Relaxed structures: TlHBr2

Films of TlHBr2 with (100) faces were cut to different thicknesses. Each has the bulk's composition, and bare surfaces. Indices refer to the conventional cell of the ordered crystal (I4/mcm). The in-plane lattice was held at the bulk's, and all atoms relaxed.

The (100) surface of TlHBr2 (I4/mcm), 3.7 Å film, relaxed in HSE06:
8
Lattice="7.501 0 0 0 8.3821 0 0 0 15.4124" pbc="T T F"
Br 1.41 0 6.75
Br 6.091 4.191 6.75
H 0 0 7.706
Tl 3.751 2.096 7.706
H 0 4.191 7.706
Tl 3.751 6.287 7.706
Br 6.091 0 8.662
Br 1.41 4.191 8.662

The (100) surface of TlHBr2 (I4/mcm), 3.7 Å film, relaxed in PBEsol:
8
Lattice="7.3337 0 0 0 7.9462 0 0 0 15.4124" pbc="T T F"
Br 1.364 0 6.675
Br 5.969 3.973 6.675
H 0 0 7.706
Tl 3.667 1.987 7.706
H 0 3.973 7.706
Tl 3.667 5.96 7.706
Br 5.969 0 8.738
Br 1.364 3.973 8.738

The (100) surface of TlHBr2 (I4/mcm), 3.7 Å film, relaxed in r2SCAN:
8
Lattice="7.472 0 0 0 8.0525 0 0 0 15.4124" pbc="T T F"
Br 1.373 0 6.693
Br 6.099 4.026 6.693
H 0 0 7.706
Tl 3.736 2.013 7.706
H 0 4.026 7.706
Tl 3.736 6.039 7.706
Br 6.099 0 8.72
Br 1.373 4.026 8.72

The (100) surface of TlHBr2 (I4/mcm), 7.3 Å film, relaxed in HSE06:
16
Lattice="7.501 0 0 0 8.3821 0 0 0 19.079" pbc="T T F"
Br 1.517 0 6.173
Br 5.984 4.191 6.173
H 0.447 0 7.175
H 7.054 4.191 7.175
Tl 3.751 2.096 8.235
Tl 3.751 6.287 8.235
Br 6.319 0 8.684
Br 1.182 4.191 8.684
Br 2.568 0 10.395
Br 4.933 4.191 10.395
Tl 0 2.096 10.844
Tl 0 6.287 10.844
H 4.197 0 11.904
H 3.304 4.191 11.904
Br 5.267 0 12.906
Br 2.234 4.191 12.906

The (100) surface of TlHBr2 (I4/mcm), 7.3 Å film, relaxed in PBEsol:
16
Lattice="7.3337 0 0 0 7.9462 0 0 0 19.079" pbc="T T F"
Br 1.54 0 6.334
Br 5.794 3.973 6.334
H 0.408 0 7.356
H 6.925 3.973 7.356
Tl 3.667 1.987 8.155
Tl 3.667 5.96 8.155
Br 6.22 0 8.671
Br 1.114 3.973 8.671
Br 2.553 0 10.408
Br 4.781 3.973 10.408
Tl 0 1.987 10.924
Tl 0 5.96 10.924
H 4.075 0 11.723
H 3.259 3.973 11.723
Br 5.206 0 12.745
Br 2.127 3.973 12.745

The (100) surface of TlHBr2 (I4/mcm), 7.3 Å film, relaxed in r2SCAN:
16
Lattice="7.472 0 0 0 8.0525 0 0 0 19.079" pbc="T T F"
Br 1.461 0 6.228
Br 6.011 4.026 6.228
H 0.408 0 7.271
H 7.064 4.026 7.271
Tl 3.736 2.013 8.137
Tl 3.736 6.039 8.137
Br 6.308 0 8.726
Br 1.164 4.026 8.726
Br 2.572 0 10.353
Br 4.9 4.026 10.353
Tl 0 2.013 10.942
Tl 0 6.039 10.942
H 4.144 0 11.808
H 3.328 4.026 11.808
Br 5.197 0 12.851
Br 2.275 4.026 12.851

The (100) surface of TlHBr2 (I4/mcm), 11.0 Å film, relaxed in HSE06:
24
Lattice="7.501 0 0 0 8.3821 0 0 0 22.7456" pbc="T T F"
Br 1.326 0 6.325
Br 6.175 4.191 6.325
H 0.251 0 7.37
H 7.25 4.191 7.37
Tl 3.751 2.096 7.96
Tl 3.751 6.287 7.96
Br 6.235 0 8.794
Br 1.266 4.191 8.794
Br 2.523 0 10.202
Br 4.978 4.191 10.202
H 3.751 0 11.373
Tl 0 2.096 11.373
H 3.751 4.191 11.373
Tl 0 6.287 11.373
Br 4.978 0 12.544
Br 2.523 4.191 12.544
Br 1.266 0 13.951
Br 6.235 4.191 13.951
Tl 3.751 2.096 14.786
Tl 3.751 6.287 14.786
H 7.25 0 15.376
H 0.251 4.191 15.376
Br 6.175 0 16.421
Br 1.326 4.191 16.421

The (100) surface of TlHBr2 (I4/mcm), 11.0 Å film, relaxed in PBEsol:
24
Lattice="7.3337 0 0 0 7.9462 0 0 0 22.7456" pbc="T T F"
Br 1.326 0 6.475
Br 6.007 3.973 6.475
H 0.208 0 7.563
H 7.125 3.973 7.563
Tl 3.667 1.987 7.937
Tl 3.667 5.96 7.937
Br 6.121 0 8.872
Br 1.213 3.973 8.872
Br 2.443 0 10.19
Br 4.89 3.973 10.19
H 3.667 0 11.373
Tl 0 1.987 11.373
H 3.667 3.973 11.373
Tl 0 5.96 11.373
Br 4.89 0 12.555
Br 2.443 3.973 12.555
Br 1.213 0 13.873
Br 6.121 3.973 13.873
Tl 3.667 1.987 14.809
Tl 3.667 5.96 14.809
H 7.125 0 15.183
H 0.208 3.973 15.183
Br 6.007 0 16.271
Br 1.326 3.973 16.271

The (100) surface of TlHBr2 (I4/mcm), 11.0 Å film, relaxed in r2SCAN:
24
Lattice="7.472 0 0 0 8.0525 0 0 0 22.7456" pbc="T T F"
Br 1.289 0 6.377
Br 6.183 4.026 6.377
H 0.219 0 7.454
H 7.253 4.026 7.454
Tl 3.736 2.013 7.902
Tl 3.736 6.039 7.902
Br 6.22 0 8.838
Br 1.252 4.026 8.838
Br 2.52 0 10.185
Br 4.952 4.026 10.185
H 3.736 0 11.373
Tl 0 2.013 11.373
H 3.736 4.026 11.373
Tl 0 6.039 11.373
Br 4.952 0 12.561
Br 2.52 4.026 12.561
Br 1.252 0 13.908
Br 6.22 4.026 13.908
Tl 3.736 2.013 14.844
Tl 3.736 6.039 14.844
H 7.253 0 15.292
H 0.219 4.026 15.292
Br 6.183 0 16.369
Br 1.289 4.026 16.369

The (100) surface of TlHBr2 (I4/mcm), 14.7 Å film, relaxed in HSE06:
32
Lattice="7.501 0 0 0 8.3821 0 0 0 26.4122" pbc="T T F"
Br 1.42 0 5.908
Br 6.081 4.191 5.908
H 0.382 0 6.946
H 7.119 4.191 6.946
Tl 3.751 2.096 7.87
Tl 3.751 6.287 7.87
Br 6.284 0 8.48
Br 1.217 4.191 8.48
Br 2.527 0 10.005
Br 4.975 4.191 10.005
Tl 0 2.096 10.668
Tl 0 6.287 10.668
H 4.025 0 11.519
H 3.476 4.191 11.519
Br 5.061 0 12.576
Br 2.44 4.191 12.576
Br 1.311 0 13.837
Br 6.19 4.191 13.837
H 0.274 0 14.893
H 7.227 4.191 14.893
Tl 3.751 2.096 15.744
Tl 3.751 6.287 15.744
Br 6.277 0 16.407
Br 1.224 4.191 16.407
Br 2.534 0 17.932
Br 4.967 4.191 17.932
Tl 0 2.096 18.542
Tl 0 6.287 18.542
H 4.133 0 19.466
H 3.368 4.191 19.466
Br 5.17 0 20.504
Br 2.331 4.191 20.504

The (100) surface of TlHBr2 (I4/mcm), 14.7 Å film, relaxed in PBEsol:
32
Lattice="7.3337 0 0 0 7.9462 0 0 0 26.4122" pbc="T T F"
Br 1.382 0 6.368
Br 5.952 3.973 6.368
H 0.285 0 7.445
H 7.048 3.973 7.445
Tl 3.667 1.987 7.984
Tl 3.667 5.96 7.984
Br 6.155 0 8.785
Br 1.179 3.973 8.785
Br 2.492 0 10.212
Br 4.841 3.973 10.212
Tl 0 1.987 11.107
Tl 0 5.96 11.107
H 3.823 0 11.525
H 3.511 3.973 11.525
Br 4.938 0 12.647
Br 2.396 3.973 12.647
Br 1.271 0 13.765
Br 6.062 3.973 13.765
H 0.156 0 14.887
H 7.178 3.973 14.887
Tl 3.667 1.987 15.306
Tl 3.667 5.96 15.306
Br 6.159 0 16.2
Br 1.174 3.973 16.2
Br 2.488 0 17.627
Br 4.845 3.973 17.627
Tl 0 1.987 18.428
Tl 0 5.96 18.428
H 3.952 0 18.967
H 3.381 3.973 18.967
Br 5.049 0 20.044
Br 2.285 3.973 20.044

The (100) surface of TlHBr2 (I4/mcm), 14.7 Å film, relaxed in r2SCAN:
32
Lattice="7.472 0 0 0 8.0525 0 0 0 26.4122" pbc="T T F"
Br 1.357 0 6.141
Br 6.115 4.026 6.141
H 0.322 0 7.21
H 7.15 4.026 7.21
Tl 3.736 2.013 7.904
Tl 3.736 6.039 7.904
Br 6.258 0 8.666
Br 1.214 4.026 8.666
Br 2.537 0 10.117
Br 4.934 4.026 10.117
Tl 0 2.013 10.933
Tl 0 6.039 10.933
H 3.947 0 11.536
H 3.525 4.026 11.536
Br 5.005 0 12.626
Br 2.467 4.026 12.626
Br 1.269 0 13.786
Br 6.203 4.026 13.786
H 0.211 0 14.876
H 7.261 4.026 14.876
Tl 3.736 2.013 15.479
Tl 3.736 6.039 15.479
Br 6.273 0 16.295
Br 1.199 4.026 16.295
Br 2.522 0 17.746
Br 4.95 4.026 17.746
Tl 0 2.013 18.508
Tl 0 6.039 18.508
H 4.058 0 19.202
H 3.414 4.026 19.202
Br 5.093 0 20.272
Br 2.379 4.026 20.272
